Relaxed structures from a DFT study of interstitial H in amorphous In-Ga-Zn oxide (In:Ga:Zn = 1:3:2)

They can include metastable forms and reference structures, such as a clean host or a free molecule. Learned potentials proposed many of the starting structures, and made any amorphous part.

A periodic cell (Ga36HIn12O96Zn24, charge +1), relaxed in r2SCAN:
169
Lattice="12.8947 0 0 0 12.8947 0 0 0 12.8947" pbc="T T T"
O 6.638 10.075 0.147
O 9.352 10.69 0.132
O 11.638 0.168 0.167
Ga 10.599 4.47 0.225
O 9.64 2.881 0.257
O 11.187 8.404 0.3
O 6.265 6.901 0.436
O 3.257 7.39 0.603
O 6.317 12.72 0.561
Zn 3.454 3.185 0.729
O 7.025 2.918 0.786
Ga 0.686 4.919 0.847
O 12.179 3.729 0.937
In 5.099 8.524 0.964
O 0.881 9.696 1.232
O 4.115 10.375 1.165
Zn 2.279 11.161 1.201
Ga 7.667 11.452 1.296
Ga 6.135 1.398 1.435
In 6.697 5.004 1.367
O 10.26 5.734 1.522
O 8.944 0.046 1.555
O 0.302 6.588 1.557
Ga 10.043 9.61 1.554
O 2.212 4.36 1.665
Ga 11.473 7.106 1.683
Zn 1.813 7.919 1.719
Ga 10.731 12.566 1.722
O 0.869 1.538 1.949
O 4.462 1.988 2.035
Zn 8.819 2.005 2.018
O 11.246 10.875 2.185
O 8.372 9.846 2.354
O 5.085 4.653 2.728
Zn 4.641 11.424 2.831
O 2.872 12.217 2.811
In 12.16 2.563 2.853
O 10.932 8.361 2.9
Zn 2.448 1.184 2.973
O 7.119 1.556 3.018
O 7.885 5.443 3.013
O 4.947 7.845 3.003
O 6.526 11.543 3.047
O 11.217 0.627 3.216
Ga 9.65 5.025 3.174
O 10.005 3.179 3.25
In 12.702 9.808 3.255
Ga 1.912 4.346 3.462
Ga 4.681 3.033 3.585
Ga 4.498 6.173 3.591
O 1.471 8.564 3.559
O 0.108 4.329 3.719
O 2.842 2.876 4.047
O 2.696 5.934 3.959
Ga 7.678 10.326 4.002
O 0.645 11.541 4.151
O 10.783 5.917 4.32
Ga 7.316 0.342 4.351
Ga 12.411 0.051 4.509
O 8.608 11.91 4.482
Zn 4.541 8.873 4.564
O 0.101 1.736 4.73
O 4.031 10.714 4.665
Zn 7.206 5.748 4.805
Ga 2.395 11.591 4.841
Ga 1.82 7.347 4.859
In 10.472 7.868 5.03
O 5.447 2.519 5.118
O 5.332 5.936 5.239
O 8.966 9.415 5.239
O 11.652 9.656 5.183
Zn 9.503 2.884 5.266
Ga 12.239 5.03 5.287
O 6.408 9.508 5.397
O 2.687 0.403 5.511
O 8.152 1.53 5.69
O 8.284 4.378 5.678
O 0.394 6.622 5.712
In 10.051 11.135 5.693
O 6.107 12.644 5.739
O 8.291 6.984 5.822
O 3.36 7.885 5.778
O 11.731 12.24 6.129
In 1.417 2.168 6.214
Zn 6.861 3.227 6.186
O 10.845 3.997 6.202
Zn 5.247 10.969 6.204
In 4.422 1.161 6.358
Ga 7.702 8.571 6.381
Zn 12.868 10.377 6.484
O 1.844 10.594 6.478
O 0.446 4.092 6.621
Ga 4.316 6.561 6.673
Zn 9.442 5.572 6.821
O 10.787 7.115 6.968
O 3.163 2.629 7.12
In 7.484 0.37 7.312
Zn 1.122 5.755 7.413
O 3.07 5.507 7.498
O 9.039 11.772 7.469
Ga 11.776 3.186 7.625
Zn 11.38 0.295 7.783
O 0.016 1.671 7.761
O 4.413 10.751 7.928
O 10.29 1.88 8.027
O 6.577 3.728 8.015
O 5.52 6.98 7.996
Ga 2.684 10.04 8.009
O 5.525 1.024 8.062
O 8.189 8.945 8.151
O 12.371 9.547 8.208
Ga 11.869 7.726 8.304
Ga 3.15 3.919 8.378
Zn 6.768 5.527 8.577
O 2.975 8.375 8.688
O 8.704 5.952 8.757
Ga 8.513 10.67 8.812
O 0.377 6.692 8.886
O 11.624 4.282 9.075
O 7.704 1.152 9.219
Ga 6.171 2.358 9.193
O 6.83 11.478 9.22
Ga 8.937 7.699 9.381
O 12.018 12.334 9.408
O 1.74 3.616 9.502
Ga 4.543 7.605 9.507
Zn 0.331 1.087 9.622
Ga 9.372 1.778 9.598
Ga 5.184 10.594 9.607
O 1.781 10.731 9.573
Ga 12.81 10.686 9.605
H 6.971 12.364 9.629
O 4.37 3.321 9.676
O 10.716 7.707 9.76
O 2.171 0.626 9.87
Zn 10.005 4.926 9.873
Zn 1.695 7.609 10.001
O 5.496 8.953 10.273
O 6.058 5.845 10.44
O 9.255 10.425 10.39
O 9.161 3.338 10.539
O 3.358 6.602 10.548
Zn 2.812 2.299 10.568
In 0.14 4.283 10.592
Ga 2.55 12.002 10.77
O 4.351 11.591 10.915
O 9.828 0.677 10.977
O 6.454 2.909 11.01
Ga 5.217 4.298 11.018
O 8.221 7.844 11.077
O 12.675 2.185 11.252
O 12.2 10.505 11.35
Zn 11.592 7.248 11.405
O 0.501 8 11.487
In 10.524 11.731 11.498
O 11.205 5.318 11.584
Ga 7.155 6.558 11.758
Zn 8.096 9.643 11.829
Ga 8.012 3.264 12.029
Zn 10.928 1.786 12.105
O 1.376 5.207 12.062
Ga 3.08 6.04 12.265
O 2.654 2.012 12.409
O 1.766 12.044 12.443
O 8.022 5.088 12.511
O 4.347 4.65 12.576
Ga 12.837 9.34 12.595
Zn 5.165 11.37 12.647
In 0.855 1.038 12.841

A periodic cell (Ga36HIn12O96Zn24, charge +1), relaxed in HSE06:
169
Lattice="12.8947 0 0 0 12.8947 0 0 0 12.8947" pbc="T T T"
O 9.347 10.683 0.145
O 11.631 0.156 0.173
Ga 10.614 4.466 0.233
O 6.634 10.057 0.168
O 9.652 2.886 0.251
O 11.18 8.414 0.305
O 6.258 6.891 0.446
O 3.256 7.389 0.593
O 6.329 12.714 0.569
Zn 3.453 3.181 0.724
O 7.046 2.916 0.792
Ga 0.689 4.923 0.842
O 12.187 3.733 0.947
In 5.09 8.509 0.977
O 0.868 9.699 1.224
O 4.116 10.362 1.169
Zn 2.281 11.156 1.204
Ga 7.665 11.446 1.312
Ga 6.152 1.396 1.432
In 6.725 5.006 1.379
O 10.273 5.732 1.523
O 0.291 6.587 1.542
O 8.952 0.038 1.564
Ga 10.045 9.615 1.569
O 2.203 4.354 1.66
Ga 11.47 7.115 1.673
Zn 1.796 7.921 1.695
Ga 10.736 12.563 1.731
O 0.859 1.533 1.937
O 4.489 1.998 2.014
Zn 8.826 2.004 2.017
O 11.25 10.875 2.196
O 8.379 9.852 2.368
O 5.11 4.656 2.726
Zn 4.634 11.406 2.838
O 2.867 12.216 2.824
In 12.172 2.56 2.853
O 10.937 8.36 2.9
Zn 2.413 1.176 3
O 7.128 1.544 3.018
O 7.907 5.448 3.01
O 4.943 7.837 3.006
O 6.526 11.535 3.051
O 11.232 0.634 3.214
Ga 9.668 5.029 3.175
O 10.017 3.185 3.252
In 12.704 9.808 3.258
Ga 1.915 4.336 3.455
O 1.447 8.545 3.548
Ga 4.692 3.029 3.565
Ga 4.501 6.164 3.589
O 0.115 4.308 3.729
O 2.702 5.921 3.943
O 2.859 2.875 4.023
Ga 7.678 10.333 4.008
O 0.647 11.53 4.162
O 10.784 5.922 4.329
Ga 7.318 0.345 4.36
Ga 12.415 0.043 4.504
O 8.604 11.911 4.496
Zn 4.553 8.859 4.579
O 0.157 1.708 4.705
O 4.025 10.699 4.669
Zn 7.217 5.761 4.799
Ga 1.822 7.331 4.837
Ga 2.4 11.594 4.849
In 10.48 7.878 5.024
O 5.444 2.529 5.109
O 5.335 5.936 5.234
O 8.976 9.418 5.239
O 11.647 9.666 5.176
Zn 9.496 2.901 5.267
Ga 12.243 5.024 5.287
O 6.421 9.514 5.406
O 2.702 0.4 5.524
O 8.149 1.533 5.699
O 8.278 4.386 5.68
O 0.406 6.601 5.695
In 10.041 11.136 5.701
O 6.107 12.653 5.739
O 8.291 6.997 5.82
O 3.358 7.855 5.762
O 11.706 12.252 6.111
In 1.407 2.161 6.229
Zn 6.859 3.231 6.192
O 10.847 4.005 6.212
Zn 5.244 10.978 6.199
In 4.425 1.183 6.348
Ga 7.72 8.584 6.383
Zn 12.862 10.385 6.48
O 1.837 10.608 6.485
O 0.44 4.083 6.623
Ga 4.31 6.539 6.667
Zn 9.443 5.59 6.813
O 10.787 7.142 6.955
O 3.15 2.623 7.12
In 7.481 0.372 7.305
Zn 1.119 5.759 7.406
O 3.066 5.488 7.495
O 9.012 11.758 7.465
Ga 11.778 3.198 7.635
Zn 11.388 0.308 7.773
O 0.014 1.681 7.759
O 4.403 10.776 7.929
O 5.538 1.046 8.038
O 10.298 1.887 8.042
O 6.585 3.731 8.023
O 5.494 6.961 8.002
Ga 2.676 10.069 8.015
O 8.194 8.944 8.156
O 12.354 9.572 8.208
Ga 11.856 7.755 8.297
Ga 3.145 3.907 8.382
Zn 6.768 5.53 8.594
O 2.965 8.401 8.674
O 8.713 5.952 8.762
Ga 8.496 10.669 8.82
O 0.372 6.735 8.851
O 11.646 4.277 9.096
O 7.702 1.142 9.211
Ga 6.179 2.36 9.19
O 6.823 11.488 9.226
Ga 8.932 7.694 9.389
O 12.039 12.345 9.383
O 1.748 3.613 9.518
Ga 4.519 7.633 9.485
Zn 0.345 1.073 9.616
Ga 9.367 1.764 9.6
Ga 5.176 10.614 9.602
O 1.771 10.737 9.583
Ga 12.801 10.699 9.607
H 6.972 12.379 9.614
O 4.376 3.314 9.671
O 10.71 7.721 9.756
O 2.182 0.616 9.875
Zn 10.013 4.905 9.878
Zn 1.684 7.62 9.988
O 5.491 8.967 10.236
O 9.231 10.441 10.4
O 9.156 3.322 10.541
O 6.066 5.826 10.454
O 3.352 6.64 10.546
Zn 2.828 2.285 10.569
In 0.146 4.238 10.616
Ga 2.549 11.999 10.781
O 4.345 11.583 10.927
O 9.843 0.657 10.964
O 6.456 2.902 11.012
Ga 5.22 4.286 11.016
O 8.205 7.835 11.077
O 12.679 2.167 11.263
O 12.183 10.523 11.348
Zn 11.604 7.236 11.387
O 0.488 8.025 11.479
In 10.497 11.718 11.524
O 11.213 5.308 11.591
Ga 7.144 6.553 11.768
Zn 8.089 9.632 11.841
Ga 8.014 3.269 12.031
Zn 10.923 1.763 12.108
O 1.365 5.216 12.055
Ga 3.076 6.045 12.248
O 2.637 2.015 12.408
O 1.767 12.052 12.449
O 4.318 4.645 12.545
O 8.012 5.087 12.519
Ga 12.816 9.351 12.59
Zn 5.176 11.359 12.657
In 0.857 1.033 12.842

A periodic cell (Ga36HIn12O96Zn24, charge +1), relaxed in r2SCAN:
169
Lattice="12.8947 0 0 0 12.8947 0 0 0 12.8947" pbc="T T T"
O 11.639 0.178 0.138
O 6.656 10.067 0.122
O 9.373 10.685 0.11
Ga 10.609 4.45 0.237
O 9.652 2.86 0.29
O 11.188 8.382 0.31
O 6.282 6.902 0.466
O 6.338 12.744 0.53
O 3.255 7.389 0.622
O 7.04 2.907 0.819
Zn 3.468 3.168 0.754
O 12.19 3.71 0.948
Ga 0.694 4.902 0.859
In 5.095 8.519 0.965
O 4.096 10.376 1.051
O 0.888 9.693 1.231
Zn 2.26 11.158 1.191
Ga 7.678 11.434 1.3
In 6.703 4.991 1.4
O 8.955 0.029 1.543
Ga 6.156 1.386 1.472
O 10.268 5.709 1.54
Ga 10.067 9.608 1.537
O 0.305 6.575 1.555
O 2.221 4.35 1.679
Ga 11.474 7.085 1.709
Zn 1.807 7.911 1.73
Ga 10.746 12.559 1.699
O 0.865 1.53 1.948
O 4.484 1.985 2.06
Zn 8.845 1.975 2.054
O 11.283 10.871 2.148
O 8.419 9.855 2.352
O 5.103 4.638 2.783
Zn 4.605 11.421 2.804
O 2.872 12.226 2.755
In 12.16 2.56 2.869
O 10.947 8.361 2.905
O 6.473 11.404 2.942
Zn 2.441 1.178 2.98
O 7.897 5.403 3.047
O 4.931 7.842 2.999
O 7.145 1.518 3.058
O 11.223 0.609 3.209
Ga 9.666 5 3.197
O 10.007 3.154 3.305
In 12.702 9.802 3.269
Ga 1.923 4.34 3.479
Ga 4.69 3.009 3.629
Ga 4.51 6.17 3.619
O 1.464 8.548 3.566
O 0.118 4.33 3.725
O 2.709 5.925 3.987
Ga 7.65 10.337 3.977
O 2.847 2.862 4.063
O 0.668 11.54 4.128
O 10.801 5.924 4.314
Ga 12.43 0.045 4.499
Ga 7.322 0.47 4.524
O 8.515 11.942 4.504
Zn 4.538 8.869 4.561
O 4.002 10.708 4.641
O 0.141 1.724 4.705
Zn 7.218 5.715 4.837
Ga 1.827 7.345 4.875
Ga 2.378 11.573 4.896
In 10.445 7.875 5.03
O 5.476 2.45 5.141
O 8.947 9.451 5.215
O 11.623 9.667 5.177
Ga 12.25 5.039 5.293
O 5.353 5.985 5.269
Zn 9.494 2.867 5.363
O 6.391 9.489 5.392
O 2.701 0.384 5.549
O 0.412 6.617 5.741
In 10.023 11.183 5.661
O 8.27 4.364 5.76
O 8.339 6.994 5.771
O 3.359 7.901 5.793
O 6.073 12.661 5.808
O 8.133 1.528 5.875
O 11.741 12.242 6.106
In 1.435 2.159 6.215
O 10.863 4.01 6.207
Zn 5.242 10.953 6.169
Zn 6.86 3.192 6.271
In 4.423 1.147 6.449
Ga 7.712 8.568 6.355
Zn 12.803 10.38 6.506
O 1.784 10.568 6.483
O 0.466 4.084 6.615
Ga 4.329 6.597 6.704
Zn 9.464 5.573 6.832
O 10.807 7.1 6.964
O 3.181 2.663 7.111
Zn 1.148 5.734 7.427
In 7.374 0.202 7.512
O 3.098 5.529 7.529
O 9.24 11.839 7.522
Ga 11.813 3.184 7.623
O 0.032 1.645 7.734
Zn 11.306 0.253 7.787
O 4.315 10.769 7.854
O 10.359 1.92 8.03
O 6.304 3.831 7.986
O 5.519 7.069 8.033
Ga 2.637 9.999 7.995
O 8.296 8.894 8.098
O 12.397 9.501 8.234
O 5.398 0.981 8.252
Ga 11.881 7.681 8.316
Ga 3.19 3.931 8.39
Zn 6.739 5.571 8.597
O 2.931 8.347 8.683
Ga 8.558 10.649 8.747
O 6.862 11.346 8.724
O 8.685 5.926 8.755
O 0.381 6.642 8.916
O 7.73 1.449 9.075
O 11.628 4.296 9.066
Ga 6.127 2.428 9.194
Ga 8.945 7.675 9.369
Ga 5.35 10.58 9.357
O 12.046 12.32 9.401
O 1.727 3.64 9.471
Ga 4.507 7.646 9.538
Zn 0.324 1.1 9.586
Ga 9.401 1.856 9.572
O 1.782 10.708 9.594
Ga 12.791 10.658 9.62
O 2.198 0.663 9.832
O 4.331 3.346 9.758
O 10.719 7.637 9.771
Zn 10.025 4.951 9.883
Zn 1.68 7.585 10.024
O 5.344 9.077 10.322
O 9.239 10.429 10.364
H 4.775 12.695 10.431
O 6.051 5.88 10.471
Zn 2.749 2.361 10.597
O 9.232 3.366 10.61
In 0.141 4.318 10.577
O 3.359 6.622 10.585
O 4.482 11.815 10.735
Ga 2.462 12.027 10.718
O 9.821 0.692 10.921
O 6.469 2.956 11.023
O 8.191 7.851 11.049
Ga 5.223 4.33 11.06
O 12.69 2.188 11.233
Zn 11.587 7.241 11.437
O 12.187 10.506 11.365
O 0.492 8.003 11.496
In 10.502 11.744 11.464
O 11.227 5.312 11.608
Ga 7.174 6.556 11.789
Zn 8.118 9.653 11.806
Zn 10.918 1.792 12.068
Ga 8.026 3.262 12.056
O 1.39 5.189 12.073
Ga 3.081 6.035 12.296
O 2.663 1.995 12.425
O 1.801 12.053 12.411
O 8.03 5.087 12.545
O 4.355 4.657 12.623
Ga 12.825 9.336 12.608
Zn 5.219 11.368 12.662
In 0.84 1.052 12.843

A periodic cell (Ga36HIn12O96Zn24, charge +1), relaxed in HSE06:
169
Lattice="12.8947 0 0 0 12.8947 0 0 0 12.8947" pbc="T T T"
O 6.648 10.043 0.145
O 9.363 10.676 0.126
O 11.64 0.164 0.151
Ga 10.623 4.453 0.242
O 9.669 2.87 0.278
O 11.181 8.396 0.315
O 6.272 6.891 0.474
O 6.358 12.735 0.533
O 3.255 7.389 0.611
O 7.078 2.906 0.829
Zn 3.464 3.152 0.753
Ga 0.698 4.91 0.853
O 12.197 3.723 0.955
In 5.087 8.505 0.979
O 4.097 10.368 1.065
O 0.873 9.7 1.223
Zn 2.262 11.159 1.199
Ga 7.679 11.429 1.316
In 6.732 4.994 1.411
Ga 6.183 1.383 1.466
O 10.28 5.713 1.539
O 0.295 6.577 1.543
O 8.967 0.024 1.552
Ga 10.069 9.614 1.555
O 2.212 4.342 1.673
Ga 11.473 7.097 1.697
Zn 1.791 7.916 1.705
Ga 10.754 12.561 1.715
O 0.851 1.53 1.928
O 4.528 2.001 2.028
Zn 8.85 1.98 2.045
O 11.282 10.873 2.168
O 8.425 9.859 2.367
O 5.131 4.645 2.78
Zn 4.595 11.41 2.816
O 2.859 12.227 2.778
In 12.172 2.558 2.858
O 10.952 8.36 2.905
O 6.472 11.395 2.945
O 7.921 5.414 3.042
O 4.928 7.835 3.002
Zn 2.341 1.156 3.081
O 7.158 1.505 3.059
O 11.237 0.623 3.215
Ga 9.685 5.006 3.195
O 10.023 3.163 3.3
In 12.702 9.798 3.273
Ga 1.928 4.328 3.47
Ga 4.704 3.001 3.598
Ga 4.513 6.162 3.616
O 1.442 8.531 3.553
O 0.125 4.302 3.737
O 2.871 2.866 4.037
O 2.715 5.912 3.967
Ga 7.649 10.345 3.984
O 0.667 11.521 4.144
O 10.804 5.928 4.323
Ga 12.435 0.033 4.493
Ga 7.333 0.474 4.531
O 8.515 11.942 4.516
O 0.26 1.672 4.645
Zn 4.555 8.855 4.578
O 3.999 10.692 4.649
Zn 7.227 5.735 4.826
Ga 1.829 7.328 4.85
Ga 2.384 11.57 4.902
In 10.451 7.882 5.024
O 5.475 2.47 5.129
O 8.956 9.455 5.216
O 11.617 9.675 5.172
Ga 12.253 5.031 5.291
O 5.356 5.99 5.264
Zn 9.485 2.885 5.356
O 6.404 9.497 5.402
O 2.717 0.381 5.551
O 8.267 4.376 5.75
O 0.423 6.594 5.718
In 10.015 11.182 5.667
O 8.341 7.011 5.769
O 3.356 7.873 5.777
O 6.075 12.672 5.801
O 8.133 1.531 5.882
O 11.717 12.259 6.088
In 1.42 2.151 6.24
O 10.865 4.011 6.214
Zn 5.243 10.966 6.167
Zn 6.86 3.201 6.27
In 4.428 1.173 6.424
Ga 7.73 8.582 6.358
Zn 12.797 10.39 6.5
O 1.778 10.582 6.489
O 0.456 4.072 6.619
Ga 4.322 6.577 6.698
Zn 9.46 5.592 6.823
O 10.807 7.124 6.952
O 3.164 2.654 7.112
Zn 1.141 5.739 7.418
In 7.367 0.207 7.506
O 3.092 5.51 7.521
O 9.227 11.83 7.518
Ga 11.804 3.194 7.637
O 0.017 1.652 7.728
Zn 11.296 0.26 7.782
O 4.303 10.786 7.853
O 6.354 3.822 8.004
O 5.492 7.047 8.04
Ga 2.627 10.024 8.001
O 10.357 1.928 8.053
O 8.296 8.898 8.105
O 5.413 1.01 8.211
O 12.376 9.53 8.231
Ga 11.865 7.713 8.308
Ga 3.18 3.921 8.391
Zn 6.739 5.572 8.616
O 2.92 8.37 8.672
O 6.849 11.346 8.696
O 8.696 5.931 8.759
Ga 8.542 10.655 8.751
O 0.374 6.688 8.877
O 7.725 1.402 9.102
O 11.65 4.293 9.087
Ga 6.145 2.422 9.197
Ga 5.34 10.597 9.346
Ga 8.94 7.674 9.377
O 12.063 12.331 9.374
O 1.732 3.636 9.484
Ga 4.484 7.671 9.518
Zn 0.332 1.084 9.578
Ga 9.39 1.836 9.584
O 1.769 10.713 9.602
Ga 12.778 10.672 9.621
O 4.34 3.341 9.743
O 2.202 0.652 9.837
O 10.712 7.667 9.767
Zn 10.029 4.931 9.885
Zn 1.667 7.592 10.013
O 5.34 9.088 10.291
O 9.197 10.46 10.379
O 6.058 5.857 10.486
H 4.771 12.693 10.467
Zn 2.769 2.346 10.589
O 9.213 3.355 10.601
In 0.145 4.269 10.604
O 3.353 6.654 10.582
O 4.479 11.811 10.747
Ga 2.46 12.021 10.725
O 9.846 0.678 10.921
O 6.465 2.942 11.034
O 8.177 7.841 11.05
Ga 5.223 4.314 11.057
O 12.698 2.171 11.244
Zn 11.596 7.234 11.417
O 12.165 10.525 11.362
O 0.477 8.031 11.487
In 10.471 11.733 11.496
O 11.232 5.307 11.61
Ga 7.162 6.552 11.798
Zn 8.105 9.64 11.819
Zn 10.924 1.771 12.082
Ga 8.027 3.269 12.057
O 1.377 5.203 12.065
Ga 3.08 6.038 12.28
O 2.653 1.993 12.415
O 1.804 12.056 12.415
O 4.323 4.647 12.592
O 8.021 5.088 12.551
Ga 12.805 9.351 12.602
Zn 5.231 11.356 12.682
In 0.851 1.044 12.841

A periodic cell (Ga36HIn12O96Zn24, charge -1), relaxed in r2SCAN:
169
Lattice="12.8947 0 0 0 12.8947 0 0 0 12.8947" pbc="T T T"
O 11.593 0.148 0.144
Ga 10.627 4.472 0.237
O 6.513 10.025 0.222
O 9.265 10.635 0.152
O 9.688 2.871 0.278
O 11.201 8.395 0.316
O 6.312 6.865 0.469
O 6.322 12.662 0.501
O 3.315 7.334 0.636
Zn 3.47 3.171 0.674
O 7.088 2.877 0.792
Ga 0.731 4.952 0.841
O 12.217 3.767 0.944
Zn 2.567 11.061 0.971
In 5.143 8.449 1.136
O 0.921 9.73 1.219
Ga 7.623 11.409 1.332
Ga 6.166 1.339 1.391
In 6.709 4.977 1.409
O 10.296 5.733 1.547
O 0.36 6.623 1.548
O 8.939 0.024 1.555
Ga 10.037 9.594 1.577
O 2.232 4.327 1.652
Ga 11.521 7.103 1.7
Zn 1.911 8.015 1.697
Ga 10.73 12.559 1.724
O 0.81 1.524 1.899
O 4.527 2.02 1.929
Zn 8.817 1.987 2.029
O 3.855 9.739 2.128
O 11.267 10.862 2.16
O 3.079 12.368 2.334
O 8.378 9.825 2.397
Zn 2.463 1.157 2.79
In 12.152 2.564 2.848
O 5.133 4.589 2.789
O 10.98 8.362 2.906
Zn 4.614 11.449 2.909
O 7.106 1.51 3.012
O 7.91 5.406 3.048
O 6.505 11.501 3.022
O 5.155 7.633 3.145
O 11.24 0.594 3.226
Ga 9.675 5.008 3.194
In 12.798 9.853 3.229
O 10.01 3.156 3.275
Ga 1.944 4.253 3.449
Ga 4.722 2.938 3.549
O 1.523 8.516 3.589
O 0.136 4.316 3.717
Ga 4.553 6.058 3.753
O 2.87 2.754 3.964
O 2.724 5.81 4.031
Zn 3.931 8.953 3.996
Ga 7.648 10.325 4.032
O 0.794 11.606 4.074
O 10.81 5.907 4.329
Ga 7.275 0.389 4.436
Ga 12.49 0.058 4.488
O 8.556 11.926 4.51
O 0.123 1.759 4.718
O 3.91 10.778 4.733
Zn 7.216 5.755 4.836
Ga 1.807 7.236 4.866
In 10.55 7.877 5.032
O 5.467 2.439 5.096
O 11.733 9.671 5.129
O 9.075 9.421 5.228
Ga 2.316 11.551 5.164
Zn 9.471 2.849 5.348
Ga 12.251 4.993 5.291
O 5.355 5.769 5.4
O 6.533 9.573 5.433
In 10.072 11.187 5.641
O 2.618 0.381 5.679
O 8.274 4.36 5.728
O 0.367 6.594 5.734
O 3.365 7.879 5.66
O 6.032 12.635 5.732
O 8.113 1.503 5.789
O 8.334 6.991 5.802
O 11.794 12.239 6.093
Zn 6.818 3.221 6.221
O 10.855 3.98 6.2
Zn 5.264 10.849 6.167
In 1.411 2.15 6.258
In 4.411 1.142 6.387
Ga 7.79 8.6 6.369
O 0.456 4.082 6.632
Zn 12.718 10.348 6.606
O 1.69 10.522 6.591
Ga 4.33 6.66 6.685
Zn 9.449 5.582 6.82
O 3.197 2.723 7.04
O 10.823 7.105 6.98
In 7.379 0.225 7.414
Zn 1.127 5.729 7.45
O 3.085 5.589 7.526
O 9.335 11.853 7.529
Ga 11.786 3.172 7.636
O 12.893 1.641 7.747
Zn 11.244 0.223 7.787
O 4.26 10.871 7.823
O 10.331 1.92 8.031
O 6.424 3.815 7.996
O 5.532 7.087 8.019
O 5.456 1.05 8.117
O 8.397 8.912 8.106
Ga 2.641 10.058 8.081
Ga 3.21 3.967 8.344
O 12.316 9.524 8.316
Ga 11.865 7.692 8.357
O 6.841 11.329 8.47
Zn 6.74 5.589 8.563
O 2.966 8.375 8.66
Ga 8.528 10.687 8.725
O 8.699 5.941 8.758
O 0.403 6.693 8.921
O 7.731 1.349 9.094
O 11.652 4.31 9.065
Ga 6.165 2.396 9.174
O 1.758 3.679 9.443
Ga 8.938 7.684 9.399
Ga 5.305 10.832 9.362
O 12.016 12.327 9.398
Ga 4.574 7.783 9.512
Zn 0.312 1.045 9.592
Ga 9.381 1.832 9.578
O 1.767 10.731 9.629
O 4.362 3.353 9.698
Ga 12.798 10.698 9.686
O 2.177 0.661 9.761
O 10.713 7.614 9.81
Zn 10.045 4.965 9.879
Zn 1.726 7.616 10.025
O 5.528 9.191 10.15
O 9.038 10.525 10.417
Zn 2.793 2.316 10.507
O 6.113 5.854 10.461
O 9.234 3.369 10.579
In 0.167 4.276 10.59
O 3.441 6.73 10.586
O 4.498 11.872 10.663
Ga 2.646 12.07 10.694
O 9.808 0.696 10.947
O 6.492 2.939 11.006
Ga 5.255 4.316 11.012
O 8.196 7.855 11.081
O 12.674 2.182 11.221
O 12.073 10.488 11.376
Zn 11.634 7.253 11.456
O 0.514 8.068 11.483
In 10.393 11.724 11.526
O 11.25 5.322 11.603
Ga 7.202 6.529 11.797
Zn 7.931 9.654 11.815
Ga 8.051 3.261 12.038
O 1.415 5.236 12.043
Zn 10.932 1.78 12.075
Ga 3.132 6.053 12.257
O 1.718 12.046 12.295
O 2.609 2.042 12.351
Zn 5.143 11.374 12.481
O 4.376 4.649 12.566
O 8.079 5.074 12.557
Ga 12.829 9.385 12.617
H 3.754 10.513 12.713
In 0.849 0.991 12.8
